Relaxed structures: I4/mcm AgAuF4(100) on Fm-3m MgSe(100)

1 cell of AgAuF4(100) on 4 of MgSe(100), with [010] along [001]; the film is strained by +0.9% and −3.1% in the plane and +2.1% along its normal. The learned potential PET-MAD placed the film on the substrate, for up to three pairs of terminations. DFT then relaxed up to 6 Å on each side of the interface, with the rest of the substrate held and the rest of the film rigid, and the same atoms of each slab alone.

The interface (16 Ag, 16 Au, 64 F, 28 Mg and 28 Se atoms), relaxed in r2SCAN+rVV10:
152
Lattice="3.8544 3.8544 0 -7.7089 7.7089 0 0 0 53.76" pbc="T T F"
Se -1.921 5.774 6.665
Se 1.934 5.774 6.665
Se -5.775 9.629 6.665
Se -1.921 9.629 6.665
Mg -3.849 3.851 6.878
Mg 0.005 3.851 6.878
Mg -7.704 7.705 6.878
Mg -3.849 7.705 6.878
Mg -1.926 1.928 9.402
Mg 1.928 1.928 9.402
Mg -5.781 5.783 9.402
Mg -1.926 5.783 9.402
Se -0.002 3.852 9.508
Se 3.853 3.852 9.508
Se -3.856 7.706 9.508
Se -0.002 7.706 9.508
Mg 0 0 12.196
Se -1.927 1.927 12.196
Se 1.927 1.927 12.196
Mg -3.854 3.854 12.196
Mg 0 3.854 12.196
Se -5.782 5.782 12.196
Se -1.927 5.782 12.196
Mg -3.854 7.709 12.196
Se 0 0 14.922
Mg -1.927 1.927 14.922
Mg 1.927 1.927 14.922
Se -3.854 3.854 14.922
Se 0 3.854 14.922
Mg -5.782 5.782 14.922
Mg -1.927 5.782 14.922
Se -3.854 7.709 14.922
Mg 0 0 17.647
Se -1.927 1.927 17.647
Se 1.927 1.927 17.647
Mg -3.854 3.854 17.647
Mg 0 3.854 17.647
Se -5.782 5.782 17.647
Se -1.927 5.782 17.647
Mg -3.854 7.709 17.647
Mg -5.754 5.803 20.348
Mg 1.913 5.757 20.26
Se -3.826 7.734 20.338
Se -0.049 0.051 20.35
Se 0.025 7.625 20.414
Mg -5.76 9.616 20.427
Se -0.019 3.834 20.457
Mg -1.971 5.765 20.455
Se -5.745 5.935 22.94
Mg -7.66 7.689 23.002
Se 1.937 1.961 23.145
Mg -0.191 7.768 23.15
Mg -0.072 3.814 23.243
Se -2.074 5.751 23.159
Mg -3.784 7.845 23.298
Se 1.737 5.856 23.351
F -0.132 0.237 24.906
F -0.669 7.637 25.044
F -0.084 3.593 25.106
F -3.473 8.36 25.21
Au 2.133 5.057 25.621
Ag -1.646 5.242 25.784
Ag -5.724 9.469 25.836
Au -1.682 9.11 25.912
F 0.644 5.952 26.524
F -3.77 5.736 26.586
F -6.28 6.814 26.807
F 2.407 4.002 27.318
F 0.57 1.869 27.72
F -1.427 3.856 27.712
F -1.963 7.157 27.802
F -4.169 8.931 27.813
Ag 0.254 7.279 28.649
Au 0.193 3.488 28.743
Au -3.674 7.307 28.76
Ag -3.657 11.161 28.791
F -3.27 5.637 29.693
F 1.783 3.137 29.824
F -0.16 5.117 29.753
F -5.344 7.484 29.753
F -0.071 1.247 30.61
F -2.036 3.102 30.555
F -1.433 7.612 30.555
F -3.397 9.465 30.614
Ag -1.732 5.356 31.621
Au 2.122 5.355 31.618
Ag -5.589 9.211 31.616
Au -1.733 9.213 31.618
F -3.929 5.102 32.622
F 0.464 5.61 32.625
F 2.423 3.753 32.679
F -5.888 6.955 32.684
F 0.494 1.83 33.425
F -3.963 8.884 33.426
F -1.469 3.683 33.485
F -1.998 7.029 33.481
Au 0.194 3.432 34.488
Au -3.66 7.282 34.489
Ag 0.193 7.284 34.486
Ag -3.66 11.138 34.492
F 1.853 3.175 35.493
F -3.358 5.681 35.549
F -5.317 7.537 35.495
F -0.107 5.028 35.554
F -2.036 3.102 36.297
F -1.433 7.612 36.296
F -0.071 1.247 36.351
F -3.397 9.465 36.356
Ag -1.732 5.356 37.363
Au 2.122 5.355 37.359
Ag -5.589 9.211 37.357
Au -1.733 9.213 37.359
F 2.423 3.753 38.42
F -3.929 5.102 38.363
F 0.464 5.61 38.366
F -5.888 6.955 38.425
F 0.494 1.83 39.166
F -1.469 3.683 39.226
F -1.998 7.029 39.222
F -3.963 8.884 39.167
Au 0.194 3.432 40.229
Au -3.66 7.282 40.23
Ag 0.193 7.284 40.227
Ag -3.66 11.138 40.233
F 1.853 3.175 41.234
F -5.317 7.537 41.237
F -0.107 5.028 41.296
F -3.358 5.681 41.291
F -0.06 1.225 42.129
F -2.045 3.172 42.139
F -1.421 7.54 42.136
F -3.404 9.485 42.132
Au 2.151 5.386 43.132
Au -1.76 9.179 43.133
Ag -1.73 5.354 43.201
Ag -5.588 9.209 43.181
F 2.48 3.735 44.118
F -3.97 5.016 44.134
F 0.509 5.687 44.138
F -5.938 6.973 44.124
F 0.548 1.837 45.158
F -1.396 3.76 45.167
F -2.07 6.942 45.153
F -4.008 8.869 45.154
Ag 0.19 7.28 46.017
Ag -3.657 11.133 46.011
Au 0.302 3.528 46.104
Au -3.762 7.179 46.102
F 1.983 3.279 47.026
F 0.04 5.202 47.033
F -3.49 5.504 47.029
F -5.438 7.441 47.028

The strained slab of I4/mcm AgAuF4(100) alone (16 Ag, 16 Au and 64 F atoms), relaxed in r2SCAN+rVV10:
96
Lattice="3.8544 3.8544 0 -7.7089 7.7089 0 0 0 35.84" pbc="T T F"
F 0.047 1.373 6.865
F -1.886 3.292 6.862
F -1.624 7.406 6.862
F -3.557 9.327 6.864
Au 2.214 5.463 7.781
Au -1.871 9.09 7.782
Ag -1.757 5.349 7.889
Ag -5.61 9.203 7.895
F 2.456 3.765 8.72
F -4.024 5.002 8.717
F 0.512 5.694 8.714
F -5.968 6.932 8.722
F 0.524 1.803 9.747
F -1.45 3.756 9.736
F -2.062 6.941 9.736
F -4.036 8.895 9.747
Au 0.197 3.453 10.734
Au -3.709 7.246 10.735
Ag 0.171 7.276 10.664
Ag -3.683 11.131 10.681
F 1.849 3.149 11.728
F -0.144 5.096 11.726
F -3.368 5.603 11.727
F -5.361 7.551 11.729
F -0.094 1.241 12.606
F -2.059 3.096 12.551
F -1.456 7.606 12.55
F -3.419 9.459 12.61
Au 2.099 5.349 13.614
Ag -1.755 5.35 13.617
Ag -5.611 9.205 13.611
Au -1.756 9.207 13.613
F -3.951 5.096 14.617
F 0.441 5.604 14.62
F 2.401 3.748 14.674
F -5.911 6.949 14.679
F 0.471 1.824 15.421
F -3.986 8.878 15.422
F -1.492 3.677 15.481
F -2.021 7.023 15.476
Au 0.171 3.426 16.484
Au -3.683 7.276 16.484
Ag 0.17 7.278 16.482
Ag -3.683 11.132 16.488
F 1.83 3.169 17.488
F -0.13 5.022 17.55
F -3.381 5.675 17.545
F -5.34 7.532 17.491
F -0.094 1.241 18.347
F -2.059 3.096 18.292
F -1.456 7.606 18.291
F -3.419 9.459 18.351
Au 2.099 5.349 19.355
Ag -1.755 5.35 19.358
Ag -5.611 9.205 19.352
Au -1.756 9.207 19.354
F 2.401 3.748 20.416
F -3.951 5.096 20.359
F 0.441 5.604 20.362
F -5.911 6.949 20.42
F 0.471 1.824 21.162
F -1.492 3.677 21.222
F -2.021 7.023 21.218
F -3.986 8.878 21.163
Au 0.171 3.426 22.225
Au -3.683 7.276 22.225
Ag 0.17 7.278 22.223
Ag -3.683 11.132 22.229
F 1.83 3.169 23.229
F -5.34 7.532 23.232
F -0.13 5.022 23.291
F -3.381 5.675 23.286
F -0.082 1.219 24.125
F -2.068 3.166 24.134
F -1.444 7.534 24.131
F -3.427 9.479 24.127
Au 2.128 5.38 25.128
Au -1.783 9.173 25.128
Ag -1.753 5.348 25.197
Ag -5.611 9.203 25.177
F 2.457 3.729 26.113
F -3.993 5.01 26.13
F 0.486 5.681 26.134
F -5.961 6.967 26.119
F -2.093 6.936 27.148
F -4.03 8.863 27.15
F 0.525 1.831 27.153
F -1.419 3.754 27.163
Ag 0.167 7.274 28.012
Ag -3.68 11.127 28.006
Au 0.28 3.522 28.1
Au -3.784 7.173 28.098
F 1.96 3.273 29.022
F 0.017 5.196 29.028
F -3.513 5.498 29.025
F -5.461 7.435 29.024
